Relaxed structures from a DFT study of Ti on In's site at the I1 stacking fault on (0001) in InN (P63mc)

They can include metastable forms and reference structures, such as a clean host or a free molecule. Learned potentials proposed many of the starting structures, and made any amorphous part.

A guest at one site (In107N108Ti, charge +1), relaxed in r2SCAN:
216
Lattice="10.6427 -6.1446 0 0 12.2892 0 -1.7738 1.0241 25.7689" pbc="T T T"
In 7.095 -0.001 -0.002
N 8.867 -3.072 2.166
N 3.546 -0.002 2.168
N 7.095 -0.001 2.173
N 1.773 3.072 2.168
N 5.321 3.073 2.168
N 8.868 3.072 2.17
N -0.002 6.144 2.166
N 3.548 6.144 2.167
N 7.094 6.144 2.172
N 1.773 9.216 2.172
N 5.32 9.216 2.17
N 0 12.287 2.167
In 7.095 -4.096 2.857
In 1.773 -1.024 2.859
In 5.319 -1.025 2.858
In 8.87 -1.026 2.859
In -0.002 2.047 2.851
In 3.548 2.047 2.851
In 7.094 2.049 2.858
In 1.773 5.122 2.851
In 5.32 5.119 2.859
In 8.87 5.12 2.858
In -0.001 8.191 2.857
In 3.548 8.191 2.858
N 7.097 -4.094 5.035
N 1.773 -1.021 5.038
N 5.317 -1.024 5.035
N 8.871 -1.026 5.038
N -0.002 2.047 5.026
N 3.549 2.047 5.027
N 7.092 2.05 5.035
N 1.773 5.122 5.026
N 5.318 5.118 5.038
N 8.872 5.121 5.035
N -0.001 8.188 5.035
N 3.548 8.188 5.035
In 5.321 -3.073 5.717
In 8.873 -3.075 5.722
In 0 0.004 5.722
In 3.547 0.004 5.722
In 7.094 0 5.712
In 1.773 3.072 5.696
In 5.316 3.069 5.722
In 8.868 3.072 5.717
In 0.004 6.141 5.722
In 3.543 6.141 5.722
In 7.095 6.144 5.712
In 1.773 9.216 5.712
N 5.321 -3.073 7.895
N 8.883 -3.079 7.907
N 0.001 0.015 7.907
N 3.545 0.015 7.907
N 7.095 -0.001 7.888
N 1.773 3.072 7.868
N 5.307 3.066 7.907
N 8.869 3.072 7.895
N 0.012 6.135 7.907
N 3.535 6.135 7.907
N 7.094 6.144 7.888
N 1.773 9.217 7.888
In 7.098 -4.098 8.573
In 5.321 -1.022 8.573
In 8.866 -1.023 8.572
In 7.092 2.047 8.573
In 0.02 2.059 8.584
In 3.527 2.059 8.584
In 1.773 5.097 8.584
In 5.324 5.122 8.572
In 8.869 5.123 8.573
In 0.002 8.19 8.573
In 3.545 8.19 8.573
In 1.773 11.262 8.572
N 7.121 -4.089 10.746
N 1.774 -1.024 10.742
N 5.302 -1.006 10.746
N 8.869 -1.024 10.742
N 7.069 2.055 10.746
N 5.321 5.12 10.742
N 8.888 5.139 10.746
N 0.006 8.167 10.746
N 3.541 8.167 10.746
N 0.165 2.144 10.809
N 3.382 2.144 10.809
N 1.774 4.929 10.809
In 5.321 -3.073 11.433
In 8.892 -3.063 11.441
In 0.019 0.015 11.441
In 3.528 0.015 11.441
In 7.092 0.002 11.44
Ti 1.774 3.072 11.435
In 5.299 3.082 11.441
In 8.869 3.072 11.433
In 0.003 6.12 11.441
In 3.544 6.12 11.441
In 7.098 6.146 11.44
In 1.774 9.213 11.44
N 1.774 3.072 13.395
N 5.321 -3.073 13.604
N 8.875 -3.079 13.604
N -0.003 0.009 13.604
N 3.55 0.009 13.604
N 7.101 -0.004 13.609
N 5.315 3.065 13.604
N 8.869 3.072 13.604
N 0.009 6.142 13.604
N 3.538 6.142 13.604
N 7.089 6.141 13.609
N 1.774 9.224 13.609
In 7.097 -2.052 14.31
In 3.549 -2.045 14.31
In 1.774 1.03 14.279
In 5.329 1.019 14.315
In 8.872 1.024 14.31
In 0.005 4.093 14.279
In 3.542 4.093 14.279
In 7.093 4.093 14.31
In 1.773 7.178 14.315
In 5.317 7.168 14.31
In 8.86 7.164 14.315
In -0.002 10.244 14.31
N 1.773 1.039 16.44
N 0.013 4.088 16.44
N 3.534 4.088 16.44
N 7.097 -2.05 16.473
N 3.547 -2.045 16.473
N 5.322 1.023 16.475
N 8.871 1.022 16.473
N 7.092 4.094 16.473
N 1.773 7.17 16.475
N 5.318 7.167 16.473
N 8.867 7.168 16.475
N -0.001 10.244 16.473
In 5.321 -3.073 17.174
In 8.875 -3.072 17.165
In 0.003 0.005 17.165
In 3.543 0.005 17.165
In 7.097 -0.001 17.175
In 1.773 3.072 17.181
In 5.315 3.073 17.165
In 8.868 3.072 17.174
In 0.002 6.139 17.165
In 3.545 6.139 17.165
In 7.093 6.143 17.174
In 1.773 9.219 17.174
N 5.321 -3.073 19.339
N 8.872 -3.071 19.331
N 0.003 0.002 19.331
N 3.543 0.002 19.331
N 7.094 0 19.339
N 1.773 3.072 19.34
N 5.317 3.074 19.331
N 8.868 3.072 19.339
N 0 6.14 19.331
N 3.547 6.14 19.331
N 7.095 6.144 19.339
N 1.773 9.216 19.339
In 8.87 -5.12 20.033
In 3.547 -2.047 20.035
In 7.096 -2.05 20.035
In 1.773 1.023 20.042
In 5.319 1.025 20.032
In 8.87 1.023 20.035
In -0.001 4.096 20.042
In 3.548 4.096 20.042
In 7.093 4.095 20.035
In 1.773 7.166 20.033
In 5.319 7.167 20.035
In -0.001 10.242 20.035
N 8.869 -5.121 22.202
N 3.547 -2.048 22.204
N 7.095 -2.05 22.204
N 1.773 1.023 22.208
N 5.32 1.024 22.201
N 8.869 1.023 22.204
N -0.001 4.096 22.208
N 3.547 4.095 22.208
N 7.093 4.095 22.204
N 1.773 7.168 22.202
N 5.32 7.168 22.203
N -0.001 10.241 22.203
In 8.868 -3.074 22.901
In 3.548 -0.001 22.902
In 7.094 0 22.898
In 1.773 3.072 22.904
In 5.321 3.071 22.902
In 8.868 3.072 22.899
In 0 6.145 22.901
In 3.547 6.145 22.901
In 7.094 6.144 22.899
In 1.773 9.217 22.899
In 5.32 9.216 22.899
In -0.002 12.288 22.901
N 8.868 -3.073 25.072
N 3.548 -0.001 25.073
N 7.094 0 25.069
N 1.773 3.071 25.074
N 5.321 3.071 25.073
N 8.868 3.072 25.071
N -0.001 6.144 25.072
N 3.547 6.144 25.072
N 7.094 6.144 25.07
N 1.773 9.217 25.07
N 5.32 9.216 25.071
N -0.001 12.288 25.072
In 7.093 -2.048 25.762
In 1.773 1.022 25.763
In 8.867 1.024 25.762
In -0.001 4.096 25.763
In 3.548 4.096 25.763
In 7.095 4.096 25.764
In 1.774 7.169 25.763
In 5.321 7.168 25.765
In 8.868 7.167 25.763
In -0.001 10.24 25.765
In 3.547 10.24 25.764

A guest at one site (In107N108Ti, charge +1), relaxed in r2SCAN:
216
Lattice="10.6427 -6.1446 0 0 12.2892 0 -1.7738 1.0241 25.7689" pbc="T T T"
N 5.321 -3.073 2.165
N 8.869 -3.072 2.163
N 0 0 2.163
N 3.547 0 2.165
N 7.095 0 2.165
N 1.774 3.072 2.163
N 5.322 3.072 2.165
N 8.869 3.072 2.162
N 0 6.144 2.163
N 3.548 6.144 2.162
N 7.095 6.145 2.163
N 1.774 9.216 2.165
In 7.095 -4.097 2.856
In 1.774 -1.024 2.855
In 5.322 -1.024 2.855
In 8.869 -1.024 2.856
In 0 2.048 2.855
In 3.548 2.048 2.855
In 7.096 2.048 2.857
In 1.774 5.12 2.853
In 5.322 5.121 2.856
In 8.869 5.12 2.853
In -0.001 8.192 2.856
In 3.548 8.192 2.857
N 7.094 -4.096 5.03
N 1.774 -1.024 5.029
N 5.321 -1.024 5.027
N 8.869 -1.024 5.03
N 0 2.048 5.028
N 3.548 2.048 5.029
N 7.097 2.048 5.031
N 1.774 5.119 5.026
N 5.322 5.121 5.03
N 8.87 5.121 5.026
N 0 8.191 5.03
N 3.548 8.191 5.031
In 5.321 -3.07 5.717
In 8.869 -3.073 5.716
In 0 0 5.715
In 3.547 0 5.715
In 7.093 -0.001 5.717
In 1.774 3.072 5.715
In 5.321 3.072 5.715
In 8.87 3.074 5.718
In 0.002 6.142 5.717
In 3.546 6.142 5.718
In 7.098 6.144 5.717
In 1.774 9.217 5.715
N 5.319 -3.067 7.895
N 8.87 -3.073 7.892
N 0.003 0.001 7.892
N 3.545 0.001 7.892
N 7.089 -0.001 7.895
N 1.774 3.069 7.892
N 5.321 3.072 7.891
N 8.872 3.078 7.895
N 0.004 6.139 7.894
N 3.544 6.139 7.895
N 7.102 6.143 7.894
N 1.774 9.217 7.891
In 7.093 -4.095 8.571
In 1.774 -1.025 8.574
In 5.313 -1.02 8.587
In 8.866 -1.023 8.571
In 0 2.048 8.574
In 3.548 2.048 8.574
In 7.098 2.05 8.571
In 1.774 5.111 8.587
In 5.325 5.121 8.571
In 8.877 5.125 8.587
In 0.001 8.189 8.571
In 3.547 8.189 8.571
N 7.087 -4.09 10.746
N 8.859 -1.02 10.746
N 7.104 2.055 10.746
N 5.332 5.124 10.746
N 0.002 8.181 10.746
N 3.546 8.181 10.746
N 5.296 -1.01 10.774
N -0.003 2.05 10.755
N 3.551 2.05 10.755
N 1.774 5.091 10.775
N 8.895 5.135 10.775
N 1.774 11.261 10.755
In 8.859 -3.067 11.427
In 7.089 0.008 11.435
In 5.332 3.078 11.427
In 8.88 3.073 11.435
In -0.004 6.134 11.435
In 3.552 6.134 11.435
In 7.102 6.153 11.435
In 1.774 9.204 11.427
In 5.311 9.218 11.435
In 0.024 0.014 11.453
In 3.524 0.013 11.453
In 1.774 3.044 11.453
N 5.298 -3.055 13.616
N 8.864 -3.07 13.605
N 7.068 0.012 13.616
N 5.326 3.075 13.605
N 8.893 3.09 13.616
N 0.003 6.115 13.616
N 3.544 6.115 13.616
N 7.123 6.156 13.616
N 1.774 9.211 13.605
N 0.167 0.096 13.688
N 3.38 0.096 13.688
N 1.774 2.879 13.688
In 8.893 -5.105 14.315
In 7.087 -2.044 14.309
Ti 1.774 1.024 14.328
In 5.297 1.04 14.315
In 8.869 1.024 14.308
In -0.002 4.068 14.315
In 3.549 4.067 14.315
In 7.104 4.101 14.309
In 1.774 7.159 14.309
In 5.321 7.168 14.308
In 0.026 10.253 14.315
In 3.522 10.253 14.315
N 1.774 1.024 16.278
N 8.876 -5.119 16.472
N 3.542 -2.043 16.472
N 7.093 -2.047 16.473
N 5.314 1.026 16.472
N 8.869 1.024 16.471
N 0.002 4.089 16.472
N 3.546 4.089 16.472
N 7.097 4.097 16.473
N 1.774 7.166 16.473
N 5.321 7.168 16.471
N 0.005 10.246 16.472
In 0.004 0.002 17.149
In 3.544 0.002 17.149
In 1.774 3.068 17.149
In 5.32 -3.072 17.17
In 8.863 -3.069 17.176
In 7.094 0.001 17.17
In 5.327 3.075 17.176
In 8.87 3.073 17.17
In 0 6.143 17.17
In 3.548 6.143 17.17
In 7.096 6.145 17.17
In 1.774 9.21 17.176
N 5.319 -3.071 19.334
N 8.868 -3.072 19.336
N 0.013 0.007 19.308
N 3.535 0.007 19.308
N 7.093 0.001 19.334
N 1.774 3.057 19.308
N 5.322 3.073 19.336
N 8.871 3.074 19.334
N 0 6.142 19.334
N 3.547 6.142 19.334
N 7.098 6.146 19.334
N 1.774 9.216 19.336
In 8.873 -5.121 20.029
In 3.546 -2.044 20.028
In 7.094 -2.047 20.036
In 1.774 1.024 20.047
In 5.317 1.023 20.028
In 8.869 1.024 20.034
In 0.003 4.093 20.029
In 3.545 4.093 20.028
In 7.096 4.097 20.036
In 1.774 7.167 20.036
In 5.321 7.169 20.034
In 0.001 10.245 20.028
N 8.872 -5.122 22.194
N 3.547 -2.044 22.194
N 7.095 -2.048 22.201
N 1.774 1.024 22.205
N 5.318 1.022 22.194
N 8.869 1.024 22.2
N 0.003 4.094 22.194
N 3.544 4.094 22.194
N 7.095 4.096 22.201
N 1.774 7.169 22.201
N 5.321 7.169 22.2
N 0 10.245 22.194
In 5.32 -3.072 22.897
In 8.87 -3.073 22.895
In 3.549 -0.001 22.904
In 7.094 0.001 22.897
In 1.774 3.074 22.904
In 5.32 3.071 22.895
In 8.87 3.073 22.897
In 0 6.143 22.897
In 3.548 6.143 22.897
In 7.096 6.145 22.897
In 1.774 9.219 22.895
In -0.001 12.288 22.904
N 5.321 -3.072 25.065
N 8.869 -3.072 25.063
N 0 0 25.069
N 3.548 0 25.07
N 7.094 0.001 25.065
N 1.774 3.072 25.069
N 5.321 3.072 25.064
N 8.87 3.073 25.065
N 0 6.144 25.065
N 3.548 6.144 25.065
N 7.096 6.145 25.065
N 1.774 9.217 25.064
In 7.095 -2.048 25.76
In -1.774 1.025 25.762
In 1.774 1.024 25.764
In 5.322 1.025 25.763
In -0.001 4.096 25.762
In 3.549 4.097 25.764
In 7.095 4.096 25.76
In -1.774 7.169 25.76
In 1.774 7.169 25.76
In 5.321 7.169 25.76
In 0 10.24 25.764
In 3.547 10.24 25.763

A guest at one site (In107N108Ti, charge +1), relaxed in r2SCAN:
216
Lattice="10.6427 -6.1446 0 0 12.2892 0 -1.7738 1.0241 25.7689" pbc="T T T"
N 5.323 -3.069 2.172
N 8.872 -3.076 2.172
N 0.003 0.001 2.176
N 3.547 -0.002 2.164
N 7.092 0.001 2.176
N 1.773 3.073 2.164
N 5.322 3.073 2.164
N 8.866 3.069 2.172
N 0.004 6.143 2.172
N 3.548 6.141 2.176
N 7.091 6.143 2.172
N 1.773 9.221 2.172
In 8.87 -1.025 2.849
In 3.548 2.048 2.835
In 8.868 5.12 2.849
In 3.548 8.193 2.849
In 7.095 -4.097 2.854
In 1.778 -1.021 2.86
In 5.317 -1.021 2.86
In 0.005 2.051 2.86
In 7.09 2.051 2.86
In 1.774 5.115 2.86
In 5.321 5.115 2.86
In 0 8.193 2.854
N 7.095 -4.097 5.032
N 1.787 -1.015 5.045
N 5.309 -1.015 5.045
N 8.87 -1.025 5.025
N 3.548 2.048 5.008
N 0.015 2.054 5.045
N 7.081 2.054 5.045
N 1.776 5.104 5.045
N 5.32 5.104 5.045
N 8.869 5.12 5.024
N 0 8.193 5.032
N 3.548 8.193 5.024
In 5.319 -3.07 5.71
In 8.872 -3.072 5.71
In 3.548 0.023 5.724
In 7.099 -0.002 5.707
In 1.794 3.06 5.724
In 5.301 3.06 5.724
In 8.866 3.073 5.71
In 0.001 6.142 5.71
In 3.548 6.149 5.707
In 7.094 6.141 5.71
In 1.776 9.219 5.71
In -0.004 12.287 5.707
N 8.895 -3.081 7.884
N 5.316 -3.046 7.884
N 7.099 -0.003 7.877
N 8.843 3.064 7.884
N 0.02 6.126 7.884
N 3.548 6.149 7.877
N 7.075 6.126 7.884
N 1.779 9.244 7.884
N -0.004 12.287 7.877
N 3.548 0.189 7.95
N 1.937 2.978 7.95
N 5.158 2.978 7.95
In 7.095 -4.097 8.568
In 1.772 -0.998 8.575
In 5.323 -0.998 8.575
In 8.875 -1.028 8.576
In 0.022 2.034 8.575
Ti 3.548 2.048 8.579
In 7.073 2.034 8.575
In 1.797 5.109 8.575
In 5.298 5.109 8.575
In 8.863 5.117 8.576
In 0 8.193 8.568
In 3.548 8.2 8.576
N 3.548 2.048 10.529
N 7.095 -4.097 10.732
N 1.775 -1.017 10.732
N 5.32 -1.017 10.732
N 8.871 -1.026 10.739
N 0.007 2.045 10.732
N 7.088 2.045 10.732
N 1.78 5.116 10.733
N 5.316 5.116 10.732
N 8.867 5.119 10.739
N 0 8.193 10.732
N 3.548 8.196 10.739
In 5.323 -3.07 11.435
In 8.87 -3.075 11.435
In 3.548 0.004 11.408
In 7.1 -0.003 11.442
In 1.777 3.07 11.408
In 5.318 3.07 11.408
In 8.867 3.07 11.435
In 0.003 6.145 11.435
In 7.092 6.144 11.435
In 3.548 6.151 11.442
In 1.772 9.219 11.435
In -0.005 12.286 11.442
N 5.323 -3.067 13.604
N 8.873 -3.076 13.605
N 3.547 0.017 13.573
N 7.097 -0.001 13.608
N 1.789 3.064 13.573
N 5.306 3.064 13.573
N 8.864 3.068 13.604
N 0.006 6.143 13.605
N 3.548 6.147 13.608
N 7.089 6.143 13.605
N 1.772 9.223 13.605
N -0.003 12.288 13.608
In 7.1 -2.05 14.313
In 3.548 -2.038 14.3
In 1.772 1.023 14.307
In 5.323 1.023 14.307
In 8.873 1.02 14.313
In 0.009 4.091 14.3
In 3.547 4.099 14.307
In 7.086 4.091 14.3
In 1.775 7.174 14.313
In 5.32 7.174 14.313
In 8.865 7.165 14.313
In -0.005 10.239 14.313
N 3.547 -2.042 16.466
N 7.097 -2.049 16.477
N 1.774 1.024 16.471
N 5.32 1.024 16.47
N 8.87 1.022 16.478
N 0.005 4.093 16.466
N 3.547 4.095 16.471
N 7.09 4.093 16.466
N 1.774 7.17 16.478
N 5.32 7.17 16.478
N 8.868 7.167 16.478
N -0.002 10.24 16.477
In 5.32 -3.07 17.173
In 8.872 -3.073 17.173
In 0 0 17.174
In 3.548 0.002 17.176
In 7.095 0 17.174
In 1.775 3.071 17.176
In 5.32 3.071 17.176
In 8.866 3.072 17.173
In 0.002 6.142 17.173
In 3.548 6.144 17.174
In 7.093 6.142 17.172
In 1.775 9.22 17.172
N 5.32 -3.072 19.341
N 8.87 -3.072 19.341
N 0.001 0 19.342
N 3.548 0 19.343
N 7.095 0 19.342
N 1.774 3.072 19.343
N 5.321 3.072 19.343
N 8.868 3.073 19.341
N 0 6.144 19.341
N 3.548 6.144 19.342
N 7.095 6.143 19.341
N 1.775 9.218 19.341
In 8.868 -5.121 20.036
In 3.547 -2.048 20.04
In 7.095 -2.048 20.037
In 1.774 1.024 20.04
In 5.322 1.024 20.04
In 8.869 1.024 20.037
In 0 4.096 20.039
In 3.548 4.096 20.04
In 7.095 4.096 20.04
In 1.774 7.169 20.036
In 5.322 7.169 20.037
In 0 10.24 20.037
N 3.547 -2.049 22.211
N 7.095 -2.048 22.209
N 1.774 1.023 22.21
N 5.322 1.023 22.21
N 8.868 1.024 22.209
N 0 4.096 22.21
N 3.548 4.096 22.21
N 7.095 4.097 22.211
N 1.774 7.17 22.207
N 5.322 7.169 22.209
N 8.868 7.168 22.207
N 0 10.24 22.209
In 5.322 -3.072 22.902
In 8.868 -3.073 22.9
In 3.548 0 22.901
In 7.096 0 22.903
In 1.774 3.072 22.901
In 5.322 3.072 22.901
In 8.869 3.072 22.902
In 0 6.145 22.9
In 3.547 6.146 22.9
In 7.095 6.145 22.903
In 1.774 9.216 22.903
In -0.001 12.289 22.9
N 5.322 -3.072 25.076
N 8.868 -3.074 25.073
N -0.001 0 25.073
N 3.549 0 25.074
N 7.095 0 25.079
N 1.774 3.072 25.075
N 5.322 3.071 25.074
N 8.869 3.072 25.076
N 0.001 6.146 25.073
N 3.547 6.146 25.073
N 7.096 6.145 25.079
N 1.774 9.216 25.079
In 3.548 -2.047 25.764
In 7.096 -2.05 25.764
In -1.773 1.025 25.766
In 1.774 1.022 25.758
In 5.32 1.024 25.766
In -0.001 4.097 25.758
In 3.549 4.097 25.758
In 7.094 4.095 25.764
In -1.772 7.168 25.764
In 1.774 7.167 25.766
In 5.32 7.168 25.764
In -0.001 10.242 25.764

A guest at one site (In107N108Ti, charge +1), relaxed in r2SCAN:
216
Lattice="10.6427 -6.1446 0 0 12.2892 0 -1.7738 1.0241 25.7689" pbc="T T T"
N 5.322 -3.071 2.157
N 8.87 -3.073 2.158
N 0.001 0 2.156
N 3.548 0 2.163
N 7.095 0 2.156
N 1.774 3.072 2.162
N 5.322 3.072 2.163
N 8.869 3.072 2.157
N 0.001 6.144 2.158
N 3.548 6.144 2.156
N 7.095 6.144 2.157
N 1.774 9.218 2.157
In 7.096 -4.097 2.853
In 1.773 -1.025 2.856
In 5.323 -1.024 2.856
In 8.869 -1.024 2.852
In 0 2.047 2.855
In 3.548 2.048 2.858
In 7.097 2.047 2.856
In 1.775 5.121 2.855
In 5.322 5.122 2.856
In 8.869 5.12 2.852
In 0.001 8.193 2.853
In 3.548 8.193 2.852
N 7.095 -4.097 5.024
N 1.774 -1.025 5.026
N 5.323 -1.024 5.027
N 8.869 -1.024 5.023
N 0.001 2.048 5.026
N 3.548 2.048 5.027
N 7.097 2.048 5.027
N 1.775 5.121 5.026
N 5.323 5.121 5.026
N 8.869 5.12 5.024
N 0.001 8.193 5.024
N 3.549 8.193 5.024
In 5.322 -3.073 5.718
In 8.869 -3.072 5.715
In 0 -0.001 5.716
In 3.548 -0.001 5.717
In 7.096 0 5.72
In 1.774 3.072 5.718
In 5.323 3.073 5.717
In 8.87 3.073 5.718
In 0 6.145 5.715
In 3.549 6.145 5.716
In 7.097 6.145 5.718
In 1.775 9.216 5.718
N 5.322 -3.073 7.893
N 8.869 -3.072 7.888
N 0.001 -0.001 7.889
N 3.548 -0.001 7.889
N 7.095 0 7.894
N 1.774 3.072 7.892
N 5.323 3.073 7.889
N 8.87 3.072 7.893
N 0 6.144 7.888
N 3.549 6.144 7.889
N 7.097 6.145 7.893
N 1.775 9.215 7.893
In 7.098 -4.095 8.58
In 1.775 -1.024 8.578
In 5.32 -1.024 8.58
In 8.87 -1.024 8.578
In -0.001 2.047 8.575
In 3.55 2.047 8.575
In 7.095 2.05 8.58
In 1.775 5.123 8.575
In 5.322 5.121 8.578
In 8.872 5.121 8.581
In 0 8.191 8.58
In 3.549 8.191 8.581
N 7.1 -4.092 10.757
N 1.775 -1.025 10.754
N 5.316 -1.023 10.757
N 8.87 -1.024 10.754
N -0.001 2.047 10.751
N 3.551 2.047 10.751
N 7.092 2.052 10.757
N 1.775 5.123 10.751
N 5.323 5.121 10.754
N 8.876 5.122 10.758
N -0.001 8.187 10.757
N 3.55 8.187 10.758
In 5.322 -3.072 11.442
In 8.874 -3.069 11.447
In 0.006 0.002 11.447
In 3.543 0.002 11.447
In 7.094 0.001 11.436
In 1.775 3.072 11.424
In 5.318 3.075 11.447
In 8.87 3.072 11.442
In 0 6.139 11.447
In 3.549 6.139 11.447
In 7.098 6.145 11.436
In 1.775 9.215 11.436
N 5.322 -3.073 13.626
N 8.884 -3.067 13.639
N 0.013 0.009 13.639
N 3.535 0.009 13.639
N 7.096 -0.001 13.618
N 1.774 3.072 13.602
N 5.307 3.078 13.639
N 8.869 3.072 13.626
N 0.002 6.129 13.639
N 3.546 6.129 13.639
N 7.095 6.144 13.618
N 1.774 9.217 13.618
In 3.546 -2.046 14.311
In 7.098 -2.048 14.311
In 1.774 1.047 14.324
In 5.325 1.022 14.308
In 8.87 1.021 14.311
In 0.021 4.084 14.324
In 3.527 4.084 14.324
In 7.092 4.097 14.311
In 1.774 7.172 14.308
In 5.321 7.165 14.311
In 8.866 7.166 14.308
In 0.002 10.243 14.311
N 7.121 -2.058 16.484
N 3.542 -2.022 16.484
N 5.325 1.021 16.477
N 8.889 1.005 16.484
N 1.774 1.212 16.55
N 0.163 4.001 16.55
N 3.384 4.001 16.55
N 7.069 4.087 16.484
N 5.301 7.15 16.484
N 1.774 7.172 16.478
N 8.865 7.166 16.478
N 0.005 10.267 16.484
In 5.321 -3.073 17.168
In 8.891 -3.086 17.175
In -0.001 0.025 17.175
In 3.548 0.025 17.175
In 7.101 -0.004 17.175
Ti 1.774 3.072 17.18
In 5.299 3.058 17.175
In 8.869 3.072 17.168
In 0.023 6.132 17.175
In 3.525 6.132 17.175
In 7.089 6.141 17.175
In 1.774 9.223 17.175
N 1.773 3.071 19.128
N 5.321 -3.073 19.332
N 8.876 -3.074 19.333
N 0.002 0.006 19.333
N 3.545 0.006 19.333
N 7.096 -0.002 19.337
N 5.314 3.07 19.333
N 8.869 3.072 19.332
N 0.004 6.139 19.333
N 3.542 6.139 19.333
N 7.093 6.143 19.337
N 1.773 9.218 19.337
In 7.096 -2.05 20.032
In 3.548 -2.047 20.032
In 1.773 1.028 20.008
In 5.325 1.021 20.037
In 8.87 1.023 20.032
In 0.004 4.093 20.008
In 3.543 4.093 20.008
In 7.094 4.095 20.032
In 1.773 7.173 20.037
In 5.319 7.167 20.032
In 8.864 7.165 20.037
In -0.001 10.242 20.032
N 8.868 -5.121 22.197
N 7.097 -2.05 22.196
N 3.547 -2.046 22.196
N 1.773 1.039 22.168
N 5.321 1.023 22.197
N 8.871 1.022 22.196
N 0.013 4.088 22.168
N 3.534 4.088 22.167
N 7.092 4.094 22.196
N 1.773 7.168 22.197
N 5.319 7.166 22.196
N 0 10.243 22.196
In 5.321 -3.073 22.896
In 8.874 -3.072 22.889
In 0.003 0.003 22.89
In 3.544 0.003 22.889
In 7.096 -0.001 22.897
In 1.774 3.072 22.908
In 5.316 3.073 22.889
In 8.869 3.072 22.896
In 0.001 6.139 22.89
In 3.546 6.139 22.89
In 7.094 6.143 22.897
In 1.774 9.218 22.897
N 5.322 -3.073 25.061
N 8.873 -3.071 25.055
N 0.004 0.002 25.055
N 3.544 0.002 25.055
N 7.095 0 25.062
N 1.774 3.072 25.066
N 5.318 3.074 25.055
N 8.869 3.072 25.061
N 0 6.14 25.055
N 3.548 6.14 25.055
N 7.096 6.145 25.062
N 1.774 9.216 25.062
In 3.548 -2.047 25.758
In 7.097 -2.049 25.758
In -1.772 1.025 25.756
In 1.774 1.023 25.766
In 5.32 1.025 25.756
In -0.001 4.097 25.765
In 3.549 4.097 25.766
In 7.094 4.095 25.758
In -1.772 7.168 25.758
In 1.774 7.166 25.756
In 5.32 7.168 25.758
In 0 10.242 25.758
